Relaxed surfaces of NpTaO4 (C2/c)

Miller indices refer to the conventional cell with roughly a = 7.1 Å, b = 11.3 Å, c = 5.1 Å, beta = 129.7°. A slab's termination, or an adsorbate's site, needn't be the most stable one. Unless it was free, the lattice is the bulk crystal's, which may come from another functional.

A (010) slab (4 Np, 16 O and 4 Ta atoms), relaxed in r2SCAN:
24
Lattice="5.1115 0 0 -0.6069 5.5374 0 0 0 25.6082" pbc="T T F"
O 4.689 1.148 7.667
O 2.371 4.39 7.667
Np 0.974 2.769 8.529
Ta 3.834 0 8.813
O 2.454 1.207 9.536
O 4.606 4.33 9.536
O -0.01 1.316 10.379
O 1.958 4.221 10.379
Ta 1.278 0 11.037
Np 3.53 2.769 11.514
O 2.423 0.822 12.279
O -0.475 4.715 12.279
O -0.171 1.946 13.329
O 2.12 3.591 13.329
Np 3.834 0 14.094
Ta 0.974 2.769 14.571
O 2.262 1.452 15.229
O -0.313 4.085 15.229
O 4.91 1.562 16.072
O 2.151 3.976 16.072
Ta 3.53 2.769 16.795
Np 1.278 0 17.079
O 2.675 1.621 17.941
O 4.385 3.916 17.941

A (110) slab (12 Np, 48 O and 12 Ta atoms), relaxed in r2SCAN:
72
Lattice="5.1115 0 0 -0.6069 12.582 0 0 0 28.8699" pbc="T T F"
O 0.055 3.096 7.58
O 2.307 9.387 7.58
Np 3.663 4.928 7.901
Np 0.804 11.219 7.901
O 2.327 0.897 8.223
O 4.579 7.188 8.223
O 4.955 0.342 8.533
O 2.096 6.633 8.533
Ta 0.976 2.155 8.861
Ta 3.229 8.446 8.861
O 2.252 3.614 9.105
O 4.504 9.905 9.105
O 4.696 5.066 9.804
O 1.836 11.357 9.805
Ta 3.577 0.358 9.909
Ta 0.718 6.649 9.909
O 4.81 2.14 10.361
O 1.95 8.431 10.361
O 2.289 1.496 10.815
O 4.541 7.787 10.815
O 1.802 5.799 11.217
O 4.054 12.09 11.217
Np 3.197 3.81 11.305
Np 0.337 10.101 11.305
Np 0.675 1.071 12.603
Np 2.927 7.362 12.603
O 4.336 5.387 12.683
O 1.477 11.678 12.683
O 1.638 3.417 13.135
O 3.89 9.708 13.135
O 4.197 2.77 13.437
O 1.338 9.061 13.437
Ta 0.366 4.639 13.964
Ta 2.619 10.93 13.964
O 1.502 6.115 14.154
O 3.754 12.406 14.154
O 1.789 1.196 14.716
O 4.041 7.487 14.716
Ta 2.924 2.673 14.906
Ta 0.065 8.963 14.906
O 4.205 4.541 15.433
O 1.346 10.832 15.433
O 1.653 3.894 15.735
O 3.905 10.185 15.735
O 4.067 1.924 16.186
O 1.207 8.215 16.187
Np 2.616 6.24 16.267
Np -0.244 12.531 16.267
Np 0.094 3.501 17.565
Np 2.346 9.792 17.565
O 1.489 1.512 17.653
O 3.741 7.803 17.653
O 1.002 5.815 18.054
O 3.254 12.106 18.054
O 3.593 5.171 18.509
O 0.733 11.462 18.509
Ta 2.573 0.662 18.961
Ta -0.287 6.953 18.961
O 3.707 2.245 19.065
O 0.847 8.536 19.065
O 1.039 3.697 19.765
O 3.292 9.988 19.765
Ta 2.314 5.156 20.009
Ta -0.545 11.447 20.009
O 1.195 0.678 20.337
O 3.448 6.969 20.337
O 3.823 0.123 20.647
O 0.964 6.414 20.647
Np 4.739 2.383 20.969
Np 1.88 8.674 20.969
O 3.236 4.215 21.29
O 0.376 10.506 21.29

A (021) slab (16 Np, 64 O and 16 Ta atoms), relaxed in r2SCAN:
96
Lattice="7.1382 0 0 0.6869 13.8035 0 0 0 27.3603" pbc="T T F"
O 3.469 3.889 7.824
O 3.812 10.791 7.824
O 6.619 3.723 7.978
O 6.962 10.624 7.978
O 5.347 1.2 8.097
O 5.69 8.102 8.097
O 1.01 0.831 8.259
O 1.353 7.733 8.259
Np 3.218 1.664 8.796
Ta 4.977 4.704 8.779
Np 1.534 5.223 8.821
Np 3.561 8.566 8.796
Ta 5.32 11.606 8.779
Np 1.877 12.125 8.821
Ta 6.791 1.965 8.885
Ta 7.134 8.867 8.885
O 3.763 6.179 9.012
O 4.107 13.081 9.012
O 6.456 5.695 9.672
O 6.8 12.596 9.672
O 1.398 3.07 9.884
O 1.742 9.972 9.884
O 4.796 3.299 9.97
O 5.139 10.201 9.97
O 6.638 1.513 10.778
O 6.981 8.415 10.778
O 1.81 5.789 11.148
O 2.154 12.69 11.148
O 2.986 1.323 11.169
O 3.33 8.225 11.169
Ta 1.178 2.57 11.787
Ta 1.521 9.472 11.787
O 4.481 5.354 11.876
Np 6.712 6.217 11.924
O 4.824 12.255 11.876
Np 7.055 13.119 11.924
Ta 3.128 6.592 12.23
Ta 3.472 13.493 12.23
Np 4.774 2.932 12.253
O 6.997 3.817 12.252
Np 5.118 9.834 12.253
O 7.341 10.718 12.252
O 2.527 3.409 12.815
O 2.871 10.311 12.815
O 0.994 0.98 12.887
O 1.338 7.882 12.887
O 4.571 0.745 13.24
O 4.915 7.647 13.24
O 2.91 6.157 14.12
O 3.254 13.059 14.12
O 4.954 3.493 14.545
O 6.487 5.922 14.473
O 5.298 10.394 14.545
O 6.831 12.824 14.473
Ta 4.353 0.31 15.13
O 0.484 3.085 15.108
Np 2.707 3.97 15.108
Ta 4.697 7.212 15.13
O 0.828 9.987 15.108
Np 3.051 10.871 15.108
Np 0.77 0.684 15.436
Np 1.113 7.586 15.436
O 3.001 1.548 15.484
O 3.344 8.45 15.484
Ta 6.304 4.332 15.574
Ta 6.647 11.233 15.574
O 5.671 1.113 16.212
O 4.495 5.579 16.191
O 6.015 8.015 16.212
O 4.839 12.481 16.191
O 0.844 5.389 16.582
O 1.187 12.291 16.582
O 2.686 3.602 17.391
O 3.03 10.504 17.391
O 6.083 3.831 17.477
O 6.427 10.733 17.477
O 1.025 1.207 17.688
O 1.369 8.109 17.688
O 3.719 0.723 18.348
O 4.062 7.624 18.348
Np 5.948 1.679 18.54
Ta 0.691 4.937 18.475
Np 6.291 8.58 18.54
Ta 1.034 11.838 18.475
Ta 2.505 2.198 18.581
Np 4.264 5.238 18.564
Ta 2.848 9.099 18.581
Np 4.607 12.139 18.564
O 6.472 6.071 19.101
O 6.815 12.972 19.101
O 2.135 5.702 19.263
O 2.478 12.603 19.263
O 0.863 3.179 19.382
O 1.206 10.081 19.382
O 4.013 3.012 19.536
O 4.356 9.914 19.536

A (22-1) slab (16 Np, 64 O and 16 Ta atoms), relaxed in r2SCAN:
96
Lattice="7.9601 0 0 -0.616 13.3498 0 0 0 27.6343" pbc="T T F"
O 1.373 0.164 7.609
O 1.065 6.839 7.609
O 3.783 5.088 8.546
O 3.475 11.763 8.546
O 1.776 2.732 8.794
O 1.468 9.407 8.794
O 5.228 2.618 8.859
O 4.92 9.293 8.859
Ta 3.519 3.425 9.235
Ta 3.211 10.1 9.235
Np 5.399 0.259 9.331
Ta 1.515 0.573 9.292
Np 5.091 6.934 9.331
Ta 1.207 7.248 9.292
Np 7.509 3.638 9.437
Np 7.201 10.313 9.437
O 7.684 1.22 9.847
O 7.376 7.894 9.847
O 3.368 0.972 9.95
O 0.909 5.457 10.011
O 3.06 7.647 9.95
O 0.601 12.132 10.011
O 5.803 5.008 10.592
O 5.495 11.683 10.592
O 3.242 3.71 11.054
O 2.934 10.385 11.054
O -0.028 3.209 11.599
O -0.336 9.884 11.599
O 5.835 0.774 11.679
O 5.527 7.449 11.679
O 1.508 0.803 11.971
O 1.2 7.478 11.971
Ta 7.67 1.389 12.134
Ta 7.362 8.064 12.134
Np 1.55 5 12.26
Np 1.242 11.675 12.26
Np 3.663 1.776 12.408
Ta 5.502 5.304 12.442
Np 3.355 8.451 12.408
Ta 5.194 11.979 12.442
O 7.294 5.905 12.875
O 3.717 5.957 12.871
O 3.409 12.632 12.871
O 6.986 12.58 12.875
O 5.312 3.515 12.957
O 5.004 10.19 12.957
O 2.117 3.134 13.692
O 1.809 9.809 13.692
O 7.383 1.737 13.943
O 7.075 8.412 13.943
O 4.188 1.357 14.677
O 3.88 8.032 14.677
O 1.898 5.641 14.76
O 5.475 5.589 14.763
O 1.59 12.316 14.76
O 5.167 12.264 14.763
Np 5.837 3.095 15.227
Ta 3.69 6.242 15.193
Np 5.529 9.77 15.227
Ta 3.382 12.917 15.193
Np 7.642 6.546 15.375
Np 7.334 13.221 15.375
Ta 1.83 3.482 15.501
Ta 1.522 10.157 15.501
O 0.032 4.069 15.664
O -0.276 10.744 15.664
O 1.568 1.663 16.036
O 3.665 4.097 15.956
O 1.26 8.337 16.036
O 3.357 10.772 15.956
O 6.258 1.161 16.58
O 5.95 7.836 16.58
O 3.389 6.538 17.042
O 3.081 13.213 17.042
O 0.323 6.089 17.623
O 0.015 12.764 17.623
O 6.132 3.899 17.684
O 5.824 10.574 17.684
O 1.816 3.652 17.787
O 1.508 10.327 17.787
Np 1.991 1.233 18.197
Np 1.683 7.908 18.197
Ta 0.025 4.298 18.342
Np 4.101 4.612 18.304
Ta -0.283 10.973 18.342
Np 3.793 11.287 18.304
Ta 5.981 1.447 18.4
Ta 5.673 8.122 18.399
O 7.724 2.139 18.841
O 4.272 2.253 18.775
O 7.416 8.814 18.841
O 3.964 8.928 18.775
O 5.409 6.458 19.088
O 5.101 13.133 19.088
O 0.167 4.707 20.025
O -0.141 11.382 20.025

A (031) slab (16 Np, 64 O and 16 Ta atoms), relaxed in r2SCAN:
96
Lattice="7.1382 0 0 -2.5388 16.4058 0 0 0 27.364" pbc="T T F"
O 5.223 11.97 7.7
O 2.348 11.827 7.922
O 0.509 14.693 8.06
O 3.595 14.506 8.152
Np 0.213 12.468 8.483
Ta 3.824 12.607 8.678
O 5.311 2.232 9.206
Ta 2.043 15.297 9.202
O 0.975 1.887 9.277
Np -1.405 15.797 9.335
O 3.447 4.941 9.386
O -0.534 4.737 9.497
O 3.348 0.265 9.718
O -1.527 13.484 9.934
Np 3.178 2.619 9.994
O 1.828 13.668 10.047
Ta -0.392 2.861 10.119
O 3.514 16.034 10.265
O 5.695 8.992 10.356
O 3.794 11.674 10.419
Ta 4.973 5.552 10.451
Np 1.541 6.068 10.614
O 1.336 8.577 10.622
O 0.064 11.418 10.715
O 3.771 6.956 10.988
O 1.366 3.765 11.317
Np 3.557 9.303 11.264
O 4.825 3.966 11.393
Ta -0.073 9.581 11.378
O -0.687 6.412 11.468
Ta -1.729 12.527 11.649
O -1.114 15.855 11.724
O 6.627 2.038 11.886
Np 1.868 12.783 12.172
O 2.935 1.818 12.252
O 1.558 15.257 12.343
O 5.234 10.749 12.418
O 4.086 13.647 12.36
Np 3.791 16.079 12.573
O 1.794 10.453 12.665
O -0.363 13.126 12.824
O 1.797 6.161 13.007
Ta 0.22 16.397 12.954
Ta 1.144 2.919 13.097
O -0.207 8.827 13.188
O 3.336 8.515 13.507
Np 4.712 3.155 13.629
O -0.192 4.053 13.713
O 4.448 5.588 13.651
Np -0.456 6.485 13.735
O 0.92 1.126 13.857
O 4.463 0.813 14.176
Ta 3.112 6.721 14.267
O 2.459 3.48 14.357
Ta 1.498 9.649 14.41
O 2.08 12.92 14.54
O -0.077 15.593 14.7
Np 5.064 9.968 14.791
O 3.621 15.297 14.946
O 0.159 10.789 15.021
O 4.77 12.399 15.004
O 1.321 7.822 15.112
Np -0.151 13.264 15.192
O 4.767 7.602 15.478
O 2.831 10.191 15.64
Ta 3.446 13.519 15.715
O 4.943 3.229 15.896
Ta 4.329 0.059 15.986
O -0.57 5.674 15.971
O 2.89 5.875 16.047
Np 0.699 0.337 16.1
O 0.485 2.684 16.376
O 1.653 14.628 16.649
O 2.919 1.064 16.742
Np 2.715 3.572 16.75
Ta 6.422 4.088 16.913
O -2.076 14.372 16.945
O 5.699 0.648 17.008
O 5.341 10.013 17.099
Ta 4.648 6.78 17.245
O -0.111 12.378 17.318
Np 1.078 7.022 17.37
O 3.244 12.562 17.43
O 0.908 9.376 17.646
O 4.79 4.904 17.867
O 0.809 4.699 17.978
Np 3.122 10.249 18.029
O 3.281 7.754 18.087
O -1.055 7.408 18.158
Ta -0.326 10.749 18.162
Ta 5.031 13.439 18.686
Np 1.505 13.578 18.881
O 5.261 11.54 19.212
O 1.208 11.354 19.304
O -0.631 14.219 19.442
O 3.633 14.076 19.664

A (131) slab (20 Np, 80 O and 20 Ta atoms), relaxed in r2SCAN:
120
Lattice="11.0965 0 0 -2.1923 13.6455 0 0 0 25.9875" pbc="T T F"
O 10.179 0.555 7.587
O 9.082 7.378 7.587
O 8.098 3.29 7.803
O 7.001 10.113 7.803
Np 9.642 5.186 8.208
Np 8.546 12.008 8.208
O 7.48 0.652 8.275
O 6.384 7.475 8.275
O 5.086 2.706 8.536
O 3.99 9.528 8.536
Ta 9.032 1.594 8.557
Ta 7.936 8.417 8.557
O 10.496 3.119 9.03
Ta 6.582 3.806 9.041
O 9.4 9.942 9.03
Ta 5.486 10.629 9.041
Np 5.654 0.53 9.582
O 5.258 5.092 9.589
O 8.007 5.194 9.581
Np 4.558 7.352 9.582
O 4.162 11.915 9.589
O 6.911 12.017 9.581
O 2.469 6.117 9.701
O 1.373 12.94 9.701
O 1.754 1.815 9.783
O 0.657 8.638 9.783
Np 3.38 3.669 10.055
O -0.325 5.948 10.085
Np 2.284 10.492 10.055
O -1.421 12.771 10.085
O 6.965 2.589 10.346
O 5.869 9.412 10.346
O 9.42 1.207 10.413
O 8.324 8.03 10.413
Ta 2.226 0.19 10.663
Ta 1.13 7.013 10.663
Ta 0 2.671 10.837
Ta -1.096 9.494 10.837
O 4.033 1.636 11.169
O 2.937 8.459 11.169
O 1.369 3.873 11.378
O 0.273 10.696 11.378
Np 8.9 5.91 11.677
Np 7.804 12.733 11.677
O 9.746 3.631 11.753
O 8.65 10.454 11.753
O 6.25 0.321 11.924
O 5.154 7.144 11.924
O 0.424 1.136 11.966
O -0.672 7.959 11.966
O 6.984 4.617 12.238
O 5.888 11.439 12.238
O 4.159 4.45 12.253
O 3.063 11.273 12.253
Np 7.884 2.311 12.458
O 1.582 6.634 12.516
Np 6.788 9.134 12.458
O 0.486 13.456 12.516
Ta 5.536 5.537 12.948
Ta 4.44 12.359 12.948
Ta 4.465 1.286 13.04
Ta 3.368 8.109 13.04
O 8.418 0.189 13.471
Np 2.116 4.512 13.53
O 7.322 7.012 13.471
Np 1.02 11.335 13.53
O 3.016 2.206 13.749
O 5.841 2.373 13.734
O 1.92 9.029 13.749
O 4.745 9.196 13.734
O 9.576 5.687 14.021
O 8.48 12.509 14.021
O 3.75 6.502 14.063
O 2.654 13.325 14.063
O 0.254 3.192 14.235
O -0.842 10.015 14.235
Np 1.1 0.913 14.311
Np 0.004 7.736 14.311
O 8.632 2.95 14.61
O 7.535 9.772 14.61
O 5.968 5.186 14.819
O 4.872 12.009 14.819
Ta 10 4.151 15.15
Ta 8.904 10.974 15.15
Ta 7.774 6.632 15.324
Ta 6.678 13.455 15.324
O 3.035 4.233 15.642
O 0.58 5.616 15.575
O 1.939 11.056 15.642
O -0.516 12.439 15.575
O 10.325 0.874 15.902
Np 6.62 3.154 15.932
O 9.229 7.697 15.902
Np 5.524 9.976 15.932
O 8.247 5.008 16.205
O 7.151 11.831 16.205
O 7.531 0.705 16.287
O 6.435 7.528 16.287
O 1.993 1.629 16.407
O 4.742 1.731 16.398
Np 4.346 6.293 16.405
O 0.897 8.452 16.407
O 3.646 8.553 16.398
Np 3.25 13.116 16.405
Ta 3.418 3.017 16.947
Ta 2.322 9.839 16.947
O -0.496 3.703 16.957
O -1.592 10.526 16.957
Ta 0.969 5.228 17.431
Ta -0.128 12.051 17.431
O 4.915 4.117 17.452
O 3.818 10.94 17.452
O 2.52 6.17 17.712
O 1.424 12.993 17.712
Np 0.359 1.637 17.78
Np -0.738 8.46 17.78
O 1.903 3.533 18.185
O 0.807 10.355 18.185
O -0.178 6.268 18.401
O -1.274 13.091 18.401

A (11-1) slab (12 Np, 48 O and 12 Ta atoms), relaxed in r2SCAN:
72
Lattice="5.5705 0 0 0.5569 12.388 0 0 0 28.6766" pbc="T T F"
O 0.784 5.099 7.674
O 3.847 11.293 7.674
O 1.501 1.204 8.125
Np 2.3 3.355 8.051
O 4.564 7.398 8.125
Np 5.364 9.549 8.051
O 4.133 2.041 8.805
O 1.626 8.235 8.805
Ta 5.266 5.9 8.931
Ta 2.76 12.094 8.931
O 3.867 4.67 9.357
O 1.361 10.864 9.357
O 1.038 3.508 9.849
O 4.102 9.702 9.849
Ta 5.057 2.464 10.311
Ta 2.55 8.658 10.311
O 3.032 0.082 10.59
O 0.525 6.276 10.59
O 0.263 0.893 10.934
O 3.327 7.087 10.934
Np 2.324 4.952 11.479
Np 5.388 11.146 11.479
O 3.767 2.863 11.668
O 1.261 9.057 11.668
O 0.786 3.325 12.441
O 3.85 9.519 12.441
Np 2.065 1.189 12.563
Np 5.128 7.383 12.563
O 4.177 5.192 13.016
O 1.671 11.386 13.016
O 1.402 6.072 13.394
O 4.465 12.266 13.394
Ta 4.888 3.574 13.641
Ta 2.382 9.768 13.641
O 3.462 2.433 14.291
O 0.955 8.626 14.291
O 0.438 1.619 14.386
O 3.502 7.813 14.386
Ta 4.582 0.478 15.036
Ta 2.075 6.672 15.036
O 5.562 4.173 15.283
O 3.055 10.367 15.283
O 2.786 5.054 15.661
O 5.85 11.248 15.661
Np 1.835 2.862 16.113
Np 4.899 9.056 16.113
O 3.113 0.727 16.236
O 0.607 6.921 16.236
O 0.132 1.189 17.008
O 3.196 7.383 17.008
Np 4.64 5.293 17.197
Np 2.133 11.487 17.197
O 3.637 3.159 17.743
O 1.13 9.353 17.743
O 0.868 3.97 18.087
O 3.931 10.164 18.087
Ta 4.414 1.588 18.365
Ta 1.907 7.782 18.365
O 2.862 0.544 18.828
O 0.355 6.738 18.828
O 3.096 5.576 19.319
O 0.589 11.77 19.319
Ta 1.697 4.345 19.746
Ta 4.761 10.539 19.746
O 5.337 2.011 19.872
O 2.83 8.205 19.872
Np 1.6 0.697 20.626
O 2.399 2.847 20.551
Np 4.664 6.891 20.626
O 5.463 9.041 20.551
O 0.609 5.146 21.003
O 3.673 11.34 21.003

A (11-2) slab (20 Np, 80 O and 20 Ta atoms), relaxed in r2SCAN:
120
Lattice="11.7406 0 0 5.0218 11.5523 0 0 0 27.6682" pbc="T T F"
O 8.11 1.576 7.176
O 4.751 7.352 7.176
O 6.821 5.737 8.743
O 15.202 11.513 8.743
Ta 8.745 1.502 8.79
Ta 5.386 7.278 8.79
O 4.676 0.077 8.936
Np 2.996 4.284 8.904
O 13.057 5.853 8.936
Np 11.377 10.06 8.904
O 5.127 3.355 8.954
O 13.508 9.131 8.954
O 10.279 2.59 9.096
O 6.92 8.366 9.096
Np 12.107 1.211 9.531
Np 8.747 6.987 9.532
O 2.592 2.147 9.622
O 10.973 7.923 9.622
O 7.9 0.027 9.785
O 10.398 5.431 9.767
O 4.54 5.803 9.785
O 7.039 11.207 9.767
Ta 6.314 4.285 9.935
Ta 14.696 10.061 9.935
O 7.685 2.844 9.986
O 4.326 8.62 9.986
Ta 3.628 0.681 10.294
Ta 12.009 6.457 10.294
O 2.491 4.53 11.066
O 8.013 5.452 11.125
O 10.872 10.306 11.066
O 16.395 11.229 11.125
Np 9.824 3.747 11.179
Np 6.464 9.523 11.179
O 11.955 2.656 11.352
O 8.596 8.432 11.352
O 4.897 1.622 11.485
O 13.278 7.398 11.485
O 5.724 4.423 11.76
O 14.105 10.199 11.76
Np 7.018 0.765 11.886
Np 3.659 6.541 11.886
O 11.669 5.265 11.95
O 8.31 11.041 11.95
O 9.36 1.376 12.232
O 6.001 7.152 12.232
Ta 13.084 3.749 12.398
Ta 9.725 9.526 12.398
Ta 10.487 0.025 12.845
Ta 7.128 5.801 12.845
O 2.403 2.264 12.965
O 10.784 8.041 12.966
O 8.807 4.235 13.358
O 5.448 10.011 13.358
Np 4.588 3.006 13.455
O 2.881 4.984 13.504
Np 12.97 8.782 13.455
O 11.262 10.76 13.504
O 6.842 2.184 13.779
O 3.483 7.96 13.778
O 11.652 1.076 13.89
O 8.292 6.853 13.89
Np 2.165 0.255 14.213
O 12.254 4.053 14.164
Np 10.546 6.031 14.213
O 8.895 9.829 14.164
O 6.327 4.802 14.311
O 14.708 10.578 14.31
O 4.35 0.996 14.703
O 12.731 6.772 14.703
Ta 8.006 3.235 14.823
Ta 4.647 9.012 14.823
Ta 13.791 5.287 15.271
Ta 10.432 11.064 15.271
O 9.134 1.885 15.436
O 5.774 7.661 15.436
O 3.465 3.772 15.718
O 11.846 9.548 15.718
Np 11.476 2.496 15.783
Np 8.116 8.272 15.782
O 9.411 4.614 15.909
O 6.052 10.39 15.908
O 1.856 1.639 16.184
O 10.238 7.415 16.184
O 6.539 0.604 16.316
O 3.179 6.38 16.316
O 7.121 3.584 16.543
Np 5.311 5.29 16.489
O 15.502 9.361 16.543
Np 13.692 11.066 16.489
O 12.644 4.507 16.602
O 9.284 10.283 16.602
Ta 3.125 2.58 17.374
Ta 11.507 8.356 17.374
O 10.809 0.417 17.682
Ta 8.82 4.752 17.734
O 7.449 6.193 17.682
Ta 5.461 10.528 17.733
O 10.594 3.234 17.883
O 4.736 3.606 17.901
O 7.235 9.01 17.883
O 13.117 9.382 17.901
O 4.162 1.113 18.046
O 12.543 6.89 18.046
Np 6.387 2.05 18.137
Np 14.768 7.826 18.137
O 8.215 0.671 18.572
O 4.855 6.447 18.572
O 2.077 3.184 18.732
O 10.007 5.682 18.714
O 10.459 8.96 18.733
O 6.648 11.458 18.714
Np 12.139 4.753 18.764
Np 8.78 10.529 18.764
Ta 9.749 1.759 18.878
O 8.314 3.3 18.925
Ta 6.389 7.535 18.878
O 4.954 9.076 18.925
O 10.383 1.685 20.492
O 7.024 7.461 20.493
